Relaxed point defects in SrTa2N4 (Cmcm)

Each is one defect in a periodic cell, named by the atoms that it adds and removes. Nearby atoms may have rearranged, and its site needn't be the most stable one. Unless it was free, the lattice is the bulk crystal's, which may come from another functional.

Ta in place of one N atom (N55Sr14Ta29, charge +7, atomic moments summing to 0.5 μB), loosely relaxed in r2SCAN:
98
Lattice="0 -10.5189 0 0 0 10.6526 -10.9579 -5.2594 0" pbc="T T T"
N -3.074 -10.495 -0.001
N -0.016 -10.506 0.012
N -7.832 -5.265 0.005
N -1.462 -5.245 0.009
Ta -10.763 -11.945 0.275
Ta -3.389 -6.698 0.534
Ta -4.654 -11.954 0.805
Ta -7.708 -11.925 0.784
Ta -9.479 -6.701 0.806
Ta -6.444 -6.676 0.799
Ta -1.571 -1.382 0.772
N -6.231 -13.2 1.113
N -9.424 -13.132 1.078
N -7.878 -7.969 1.125
N -4.726 -7.93 1.105
N -1.493 -7.936 1.133
N -3.124 -2.672 1.093
N -0.019 -2.68 1.1
Sr -10.865 -14.717 2.663
N -7.844 -11.331 2.663
N -4.694 -11.32 2.663
Sr -9.459 -9.426 2.663
Sr -6.283 -9.35 2.663
Sr -3.186 -9.426 2.663
Ta -1.391 -6.821 2.661
N -9.385 -6.078 2.664
N -6.292 -6.064 2.663
N -3.063 -6.031 2.664
Sr -7.831 -4.071 2.662
Sr -4.702 -4.123 2.663
Sr -1.602 -3.836 2.664
N -1.567 -0.82 2.664
N -6.233 -13.2 4.214
N -9.423 -13.135 4.248
N -7.878 -7.968 4.2
N -4.724 -7.928 4.223
N -1.488 -7.934 4.192
N -3.127 -2.672 4.234
N -0.02 -2.68 4.228
Ta -4.664 -11.957 4.522
Ta -7.717 -11.923 4.538
Ta -9.484 -6.701 4.526
Ta -6.446 -6.675 4.527
Ta -1.577 -1.381 4.555
Ta -3.386 -6.695 4.791
Ta -10.765 -11.949 5.051
N -6.229 -10.527 5.329
N -3.07 -10.493 5.327
N -0.014 -10.508 5.316
N -7.829 -5.263 5.324
N -1.46 -5.245 5.32
N -9.355 -10.532 5.42
N -4.672 -5.27 5.37
Ta -9.264 -14.417 6.108
Ta -1.618 -9.189 6.106
Ta -7.916 -9.078 6.135
Ta -4.833 -9.121 6.103
Ta -6.19 -3.829 6.143
Ta -3.098 -3.797 6.148
Ta -0.052 -3.79 6.162
N -7.793 -13.119 6.414
N -9.401 -7.813 6.442
N -6.286 -7.828 6.405
N -3.109 -7.815 6.404
N -4.67 -2.574 6.445
N -10.936 -13.081 6.543
N -1.568 -2.542 6.459
N -9.358 -14.959 7.991
Sr -9.3 -11.671 7.989
Sr -6.247 -11.661 7.988
Sr -3.147 -11.645 7.99
N -7.822 -9.703 7.989
N -4.709 -9.662 7.99
N -1.58 -9.685 7.99
Sr -10.942 -6.375 7.99
Sr -7.814 -6.425 7.99
Sr -4.711 -6.44 7.99
Sr -1.586 -6.427 7.99
N -6.233 -4.475 7.99
N -3.115 -4.476 7.99
N -0.005 -4.487 7.989
N -10.938 -13.082 9.437
N -9.403 -7.813 9.536
N -4.671 -2.574 9.535
N -1.569 -2.541 9.522
N -7.793 -13.119 9.567
N -6.287 -7.827 9.574
N -3.112 -7.817 9.574
Ta -7.917 -9.077 9.841
Ta -6.19 -3.827 9.837
Ta -3.099 -3.8 9.83
Ta -0.052 -3.788 9.815
Ta -9.268 -14.42 9.872
Ta -1.618 -9.189 9.873
Ta -4.833 -9.12 9.874
N -9.358 -10.531 10.554
N -6.234 -10.527 10.648
N -4.674 -5.271 10.609

Ta in place of one Sr atom (N56Sr13Ta29, charge +3), loosely relaxed in r2SCAN:
98
Lattice="0 -10.5189 0 0 0 10.6526 -10.9579 -5.2594 0" pbc="T T T"
N -9.267 -10.526 0.013
N -1.411 -5.326 0.038
N -4.53 -5.227 0.027
Ta -3.293 -6.593 0.745
Ta -1.696 -1.432 0.746
Ta -7.946 -11.96 0.805
Ta -4.81 -11.905 0.793
Ta -0.071 -6.781 0.843
Ta -6.418 -6.669 0.799
Ta -9.545 -6.649 0.8
N -6.244 -13.193 1.09
N -4.707 -7.914 1.079
N -9.381 -13.284 1.174
N -7.876 -7.899 1.153
N -3.095 -2.65 1.163
N -0.009 -2.645 1.163
N -1.257 -8.3 1.289
N -10.937 -11.33 2.663
N -7.823 -11.327 2.664
N -4.694 -11.3 2.664
N -1.39 -10.936 2.664
Sr -9.398 -9.387 2.662
Ta -0.159 -9.424 2.663
Sr -6.283 -9.341 2.663
Sr -3.224 -9.265 2.663
N -3.087 -6.14 2.663
N -6.268 -6.049 2.663
N -9.61 -5.716 2.663
Sr -1.549 -4.155 2.662
Sr -7.791 -4.084 2.662
Sr -4.682 -4.085 2.663
N -1.257 -8.301 4.036
N -9.381 -13.285 4.151
N -6.246 -13.194 4.236
N -7.879 -7.897 4.172
N -4.707 -7.914 4.246
N -3.096 -2.648 4.164
N -0.012 -2.644 4.161
Ta -7.95 -11.963 4.526
Ta -4.812 -11.905 4.536
Ta -0.072 -6.778 4.485
Ta -9.548 -6.653 4.529
Ta -6.42 -6.67 4.529
Ta -3.296 -6.593 4.582
Ta -1.696 -1.432 4.584
N -9.274 -10.529 5.314
N -6.124 -10.484 5.33
N -3.003 -10.529 5.34
N -1.414 -5.326 5.286
N -7.68 -5.231 5.343
N -4.53 -5.228 5.299
N -10.805 -5.271 5.38
Ta -9.466 -14.359 6.138
Ta -7.919 -9.073 6.11
Ta -4.792 -9.059 6.083
Ta -1.612 -9.117 6.118
Ta -0.067 -3.865 6.09
Ta -6.369 -3.799 6.12
Ta -3.215 -3.777 6.138
N -3.026 -7.787 6.324
N -10.934 -13.09 6.418
N -7.825 -13.059 6.431
N -9.405 -7.819 6.396
N -6.276 -7.806 6.414
N -4.659 -2.531 6.425
N -1.543 -2.54 6.389
N -9.375 -14.986 7.989
Sr -9.381 -11.656 7.989
Sr -6.234 -11.614 7.99
Sr -3.126 -11.621 7.99
N -7.843 -9.673 7.989
N -1.542 -9.719 7.989
N -4.656 -9.598 7.989
Sr -10.932 -6.449 7.989
Sr -7.801 -6.406 7.989
Sr -4.662 -6.414 7.989
Sr -1.532 -6.42 7.989
N -6.226 -4.435 7.99
N -3.11 -4.431 7.99
N -0.014 -4.406 7.99
N -7.826 -13.06 9.548
N -10.935 -13.088 9.559
N -9.407 -7.816 9.582
N -6.278 -7.805 9.562
N -4.661 -2.53 9.554
N -1.546 -2.54 9.589
N -3.027 -7.786 9.654
Ta -9.471 -14.356 9.843
Ta -3.222 -3.776 9.842
Ta -7.93 -9.07 9.87
Ta -4.802 -9.055 9.897
Ta -1.618 -9.118 9.86
Ta -0.078 -3.862 9.893
Ta -6.374 -3.799 9.858
N -2.997 -10.53 10.64
N -10.804 -5.27 10.603
N -7.681 -5.23 10.638
N -6.12 -10.484 10.651

One interstitial He atom (HeN16Sr4Ta8), relaxed in r2SCAN with the lattice free:
29
Lattice="-1.4904 -5.3332 0.0324 3.2521 -0.0151 -10.6716 13.0073 -0.1914 -21.3434" pbc="T T T"
N 14.705 -1.034 -29.304
N 13.096 -2.882 -27.686
Ta 12.758 -3.993 -25.885
Sr 12.932 -1.27 -23.999
N 11.361 -2.79 -22.459
Ta 9.587 -3.956 -22.154
N 10.249 -0.237 -21.442
Ta 11.217 -1.687 -20.503
N 9.75 -2.899 -20.219
N 8.225 -0.98 -18.625
Sr 8.415 -4.33 -18.453
N 6.586 -2.834 -17.073
Ta 8.41 -1.512 -16.766
N 8.233 -5.42 -15.973
N 6.574 -0.119 -16.034
Ta 6.289 -3.966 -15.205
N 8.131 -2.695 -14.888
N 6.504 -4.591 -13.355
Sr 6.435 -1.205 -13.325
N 4.854 -2.715 -11.745
Ta 3.051 -3.837 -11.544
N 3.685 -0.083 -10.693
Ta 4.693 -1.627 -9.866
N 3.194 -2.711 -9.561
He 3.987 -4.68 -9.466
Sr 1.847 -4.275 -7.994
Ta 1.956 -1.509 -6.102
N 1.655 -2.622 -4.238
N -0.001 -4.503 -2.69
